Relaxed surfaces of KIn3Ga2O8 (R-3m)

Miller indices refer to the conventional cell with roughly a = 3.3 Å, c = 54.7 Å. A slab's termination, or an adsorbate's site, needn't be the most stable one. Unless it was free, the lattice is the bulk crystal's, which may come from another functional.

A (1 2 -3 11) slab (20 Ga, 30 In, 10 K and 80 O atoms), relaxed in r2SCAN with the first 59 atoms held:
140
Lattice="8.7265 0 0 -3.1166 18.777 0 0 0 27.7673" pbc="T T F"
O 6.857 9.913 11.714
O 5.61 3.629 11.832
In 1.87 6.771 11.773
O 3.74 5.641 11.897
In 4.987 12.979 12.007
O -0.623 18.072 12.001
O 0.623 1.54 12.117
Ga 0 9.837 12.066
K 3.117 16.046 12.301
Ga 0.623 3.477 12.535
O 0 11.774 12.484
In 4.363 0.336 12.594
O -1.87 14.019 12.6
O 5.61 7.674 12.704
In 7.48 6.543 12.828
O 3.74 9.686 12.77
O 2.493 3.401 12.887
O 0.623 5.413 12.953
Ga 5.61 9.61 13.121
In 1.87 12.751 13.063
O 4.987 17.845 13.057
O 6.233 1.312 13.173
K 0 15.818 13.356
O 5.61 11.547 13.539
In 1.247 0.108 13.649
Ga 6.233 3.249 13.59
O 3.74 13.791 13.655
O 2.493 7.446 13.759
O 0.623 9.458 13.825
O 8.103 3.173 13.942
In 4.363 6.316 13.884
O 6.233 5.185 14.008
In -1.247 12.523 14.118
O 1.87 17.617 14.112
O 3.117 1.085 14.228
Ga 2.493 9.382 14.177
K 5.61 15.59 14.411
Ga 3.117 3.022 14.646
O 2.493 11.319 14.595
O 0.623 13.564 14.711
In 3.74 18.657 14.705
O -0.623 7.219 14.815
In 1.247 6.088 14.939
O 6.233 9.231 14.88
O 4.987 2.946 14.998
O 3.117 4.958 15.063
Ga -0.623 9.155 15.232
In 4.363 12.296 15.173
O -1.247 17.39 15.168
O 0 0.857 15.283
K 2.493 15.363 15.467
O -0.623 11.092 15.65
Ga 0 2.794 15.701
O 6.233 13.336 15.766
In 0.623 18.43 15.76
O 4.987 6.991 15.87
O 3.117 9.003 15.936
In 6.857 5.861 15.994
O 1.87 2.718 16.053
K 3.974 16.939 7.819
O 6.35 0.541 7.861
O 0.257 3.444 8.02
In 7.802 1.869 8.342
O 0.328 9.02 8.377
O 1.471 12.188 8.6
O 3.146 0.189 8.955
Ga 0.655 10.649 9.066
In 4.95 1.1 9.327
O 6.163 2.911 9.251
O 6.313 8.328 9.427
Ga 0.96 4.277 9.457
O -1.057 11.297 9.55
In -0.448 7.54 9.564
O -0.027 0.446 9.738
O 3.338 15.261 9.718
O 1.005 6.073 9.809
In 2.452 13.456 9.807
K 0.924 16.655 9.791
Ga 6.287 10.124 9.908
O 4.585 10.659 10.025
O 2.466 3.467 10.052
O 5.989 13.563 10.268
In 1.963 1.015 10.437
Ga 6.731 4.114 10.478
O 6.754 5.954 10.648
O 3.169 8.061 10.605
K 6.003 16.188 10.582
In 5.01 7.18 10.685
O 1.367 10.179 10.811
O -0.247 3.699 10.889
In -0.812 13.001 10.873
O 2.614 18.459 10.922
Ga 3.209 9.936 10.954
O 3.89 1.764 11.159
O 0.905 14.166 11.215
Ga 3.681 3.678 11.445
O 3.106 12.273 11.443
In 7.538 0.544 11.54
O -0.008 7.898 11.679
O 0.007 4.802 16.21
In 1.212 12.125 16.181
O 5.626 0.439 16.349
Ga 5.052 8.955 16.34
Ga 5.516 2.347 16.694
O 4.985 10.847 16.713
O 4.705 17.334 16.671
O 3.045 12.935 16.853
In -2.254 18.444 16.863
O 7.334 2.559 16.951
In 3.748 5.544 17.027
O 0.101 8.809 16.954
O 1.982 6.736 17.192
K -0.333 15.472 17.223
Ga 1.933 8.604 17.266
In -1.922 11.928 17.304
O 5.645 4.756 17.41
O -0.337 18.18 17.567
Ga 2.474 2.504 17.845
O 4.227 2.191 17.915
O 5.916 8.52 17.902
O 0.067 12.401 17.99
K 4.639 14.828 17.981
O 2.222 16.221 18.033
In 3.14 17.991 18.036
In 0.69 5.229 18.211
O 0.99 1.5 18.281
O 2.515 4.326 18.366
Ga -1.102 8.462 18.429
O 2.435 9.854 18.462
In 3.817 11.584 18.458
O -0.883 6.553 18.587
Ga 8.004 2.057 18.681
O 5.591 12.566 18.842
O 7.059 0.637 19.225
O -0.582 3.81 19.337
In 6.47 5.071 19.311
In 0.88 10.951 19.402
O -0.507 9.55 19.731
O 2.415 12.156 19.933
K 1.591 14.498 19.873

A (1 2 -3 11) slab (20 Ga, 30 In, 10 K and 80 O atoms), relaxed in r2SCAN with the first 59 atoms held:
140
Lattice="8.7265 0 0 -3.1166 18.777 0 0 0 27.7673" pbc="T T F"
O 6.857 9.913 11.714
O 5.61 3.629 11.832
In 1.87 6.771 11.773
O 3.74 5.641 11.897
In 4.987 12.979 12.007
O -0.623 18.072 12.001
O 0.623 1.54 12.117
Ga 0 9.837 12.066
K 3.117 16.046 12.301
Ga 0.623 3.477 12.535
O 0 11.774 12.484
In 4.363 0.336 12.594
O -1.87 14.019 12.6
O 5.61 7.674 12.704
In 7.48 6.543 12.828
O 3.74 9.686 12.77
O 2.493 3.401 12.887
O 0.623 5.413 12.953
Ga 5.61 9.61 13.121
In 1.87 12.751 13.063
O 4.987 17.845 13.057
O 6.233 1.312 13.173
K 0 15.818 13.356
O 5.61 11.547 13.539
In 1.247 0.108 13.649
Ga 6.233 3.249 13.59
O 3.74 13.791 13.655
O 2.493 7.446 13.759
O 0.623 9.458 13.825
O 8.103 3.173 13.942
In 4.363 6.316 13.884
O 6.233 5.185 14.008
In -1.247 12.523 14.118
O 1.87 17.617 14.112
O 3.117 1.085 14.228
Ga 2.493 9.382 14.177
K 5.61 15.59 14.411
Ga 3.117 3.022 14.646
O 2.493 11.319 14.595
O 0.623 13.564 14.711
In 3.74 18.657 14.705
O -0.623 7.219 14.815
In 1.247 6.088 14.939
O 6.233 9.231 14.88
O 4.987 2.946 14.998
O 3.117 4.958 15.063
Ga -0.623 9.155 15.232
In 4.363 12.296 15.173
O -1.247 17.39 15.168
O 0 0.857 15.283
K 2.493 15.363 15.467
O -0.623 11.092 15.65
Ga 0 2.794 15.701
O 6.233 13.336 15.766
In 0.623 18.43 15.76
O 4.987 6.991 15.87
O 3.117 9.003 15.936
In 6.857 5.861 15.994
O 1.87 2.718 16.053
O 6.35 0.545 7.864
K 4.077 16.975 7.913
O 0.259 3.447 8.018
In 7.8 1.877 8.341
O 0.327 9.018 8.377
O 1.482 12.18 8.596
O 3.144 0.194 8.957
Ga 0.658 10.647 9.065
O 6.16 2.918 9.247
In 4.949 1.106 9.329
O 6.312 8.329 9.426
Ga 0.96 4.279 9.458
O -1.054 11.294 9.548
In -0.451 7.538 9.565
O -0.029 0.446 9.735
O 3.351 15.253 9.739
O 1.006 6.074 9.809
In 2.456 13.45 9.806
K 0.95 16.652 9.756
Ga 6.287 10.125 9.908
O 4.584 10.658 10.023
O 2.463 3.464 10.054
O 5.985 13.554 10.263
In 1.96 1.022 10.439
Ga 6.73 4.116 10.479
O 6.754 5.956 10.646
O 3.168 8.061 10.605
In 5.009 7.182 10.686
K -2.654 16.184 10.664
O 1.367 10.177 10.81
O -0.248 3.697 10.887
In -0.815 12.998 10.872
O 2.615 18.461 10.917
Ga 3.209 9.937 10.956
O 3.891 1.764 11.159
O 0.9 14.167 11.199
Ga 3.681 3.68 11.447
O 3.105 12.269 11.444
In 7.537 0.544 11.542
O -0.009 7.898 11.677
O 0.007 4.795 16.198
In 1.212 12.124 16.183
O 5.623 0.447 16.346
Ga 5.049 8.957 16.338
Ga 5.514 2.365 16.701
O 4.981 10.851 16.706
O 4.7 17.335 16.66
O 3.043 12.936 16.854
In -2.257 18.442 16.864
O 7.338 2.551 16.951
In 3.747 5.539 17.026
O 0.103 8.813 16.951
O 1.978 6.731 17.187
K -0.327 15.473 17.234
Ga 1.934 8.599 17.264
In -1.924 11.924 17.303
O 5.637 4.722 17.387
O -0.34 18.172 17.566
Ga 2.472 2.502 17.846
O 4.222 2.176 17.918
O 5.911 8.548 17.906
O 0.065 12.387 17.995
K 4.64 14.828 17.976
O 2.222 16.222 18.031
In 3.136 17.996 18.03
In 0.679 5.219 18.201
O 0.991 1.494 18.282
O 2.51 4.324 18.361
Ga -1.104 8.452 18.42
O -0.915 6.537 18.518
O 2.439 9.846 18.461
In 3.815 11.58 18.458
Ga 8.005 2.055 18.682
O 5.589 12.563 18.841
O 7.064 0.631 19.225
O -0.586 3.809 19.33
In 6.448 5.06 19.309
In 0.88 10.934 19.403
O -0.488 9.513 19.735
O 2.412 12.145 19.934
K 1.6 14.49 19.873

A (10-14) slab (8 Ga, 12 In, 4 K and 32 O atoms), relaxed in r2SCAN with the first 22 atoms held:
56
Lattice="3.2983 0 0 0 18.7459 0 0 0 28.9228" pbc="T T F"
O 1.649 4.631 12.223
O 0 17.255 12.52
O 0 6.764 12.752
K 1.649 0.58 13.063
In 1.649 9.953 13.063
O 0 13.142 13.374
O 0 2.652 13.606
O 1.649 15.276 13.903
O 0 9.09 14.214
In 1.649 3.963 14.306
Ga 1.649 13.336 14.306
Ga 0 7.151 14.617
In 0 16.524 14.617
O 1.649 11.397 14.708
O 0 5.211 15.019
O 1.649 17.835 15.317
O 1.649 7.344 15.549
K 0 1.161 15.86
In 0 10.534 15.86
O 1.649 13.723 16.171
O 1.649 3.232 16.402
O 0 15.856 16.7
O 0 12.033 8.168
O 1.649 14.204 8.415
Ga 1.649 12.051 8.781
In 0 15.235 9.007
O 1.649 10.036 9.15
K 0 0.027 9.744
O 1.649 16.73 9.688
In 0 9.18 9.982
O 1.649 7.708 10.558
O 1.649 2.153 10.807
O 1.649 12.426 10.82
O 0 14.754 11.147
Ga 0 12.892 11.493
In 0 3.221 11.55
In 1.649 16.034 11.747
O 0 10.327 11.837
Ga 1.649 6.5 11.878
Ga 0 13.987 17.045
O 1.649 10.16 17.086
In 0 4.453 17.176
Ga 1.649 7.595 17.43
In 1.649 17.266 17.373
O 1.649 5.733 17.776
O 0 8.061 18.102
O 0 18.333 18.115
O 0 12.779 18.364
In 1.649 11.307 18.941
K 1.649 1.714 19.179
O 0 3.757 19.235
O 0 10.451 19.773
In 1.649 5.252 19.916
Ga 0 8.436 20.142
O 0 6.283 20.508
O 1.649 8.454 20.755

A (10-14) slab (12 Ga, 18 In, 6 K and 48 O atoms), relaxed in r2SCAN with the first 22 atoms held:
84
Lattice="3.2983 0 0 0 18.7459 0 0 0 34.5165" pbc="T T F"
O 0 5.211 15.019
O 1.649 17.835 15.317
O 1.649 7.344 15.549
K 0 1.161 15.86
In 0 10.534 15.86
O 1.649 13.723 16.171
O 1.649 3.232 16.402
O 0 15.856 16.7
O 1.649 9.671 17.011
In 0 4.544 17.103
Ga 0 13.916 17.103
Ga 1.649 7.732 17.414
In 1.649 17.104 17.414
O 0 11.977 17.505
O 1.649 5.791 17.816
O 0 18.415 18.114
O 0 7.925 18.346
K 1.649 1.741 18.657
In 1.649 11.114 18.657
O 0 14.303 18.967
O 0 3.812 19.199
O 1.649 16.437 19.497
O 1.649 14.321 8.302
O 0 11.808 8.663
O 1.649 9.456 8.805
Ga 1.649 12.507 8.824
In 0 15.384 9.102
O 1.649 16.766 9.659
K 0 0.158 9.764
In 0 9.603 9.882
O 1.649 2.172 10.759
O 1.649 12.676 10.756
O 0 14.799 11.157
In 0 3.416 11.302
O 1.649 8.38 11.363
O 1.649 4.857 11.463
Ga 0 12.76 11.573
O 0 10.769 11.827
In 1.649 16.039 11.812
Ga 1.649 6.667 11.922
O 0 17.346 12.516
K 1.649 0.618 12.931
O 0 6.598 12.876
In 1.649 9.912 12.937
O 0 13.15 13.419
O 0 2.891 13.457
O 1.649 15.301 13.898
O 0 9.089 14.176
In 1.649 4.019 14.328
Ga 1.649 13.321 14.314
Ga 0 7.224 14.641
In 0 16.527 14.596
O 1.649 11.366 14.683
O 0 10.282 19.833
In 1.649 5.121 19.92
Ga 1.649 14.424 19.876
Ga 0 8.326 20.202
In 0 17.628 20.189
O 1.649 12.558 20.34
O 0 6.347 20.619
O 1.649 0.011 21.059
O 1.649 8.498 21.097
K 0 2.284 21.585
In 0 11.736 21.579
O 1.649 15.05 21.641
O 1.649 4.302 22.001
Ga 0 14.98 22.595
In 0 5.608 22.704
O 1.649 10.879 22.689
Ga 1.649 8.887 22.944
O 0 16.79 23.053
O 0 13.268 23.153
In 1.649 18.232 23.214
O 1.649 6.848 23.36
O 0 0.73 23.758
O 0 8.972 23.761
In 1.649 12.044 24.634
K 1.649 2.744 24.752
O 0 4.881 24.858
In 1.649 6.263 25.415
Ga 0 9.141 25.692
O 0 12.192 25.712
O 1.649 9.839 25.853
O 0 7.327 26.215
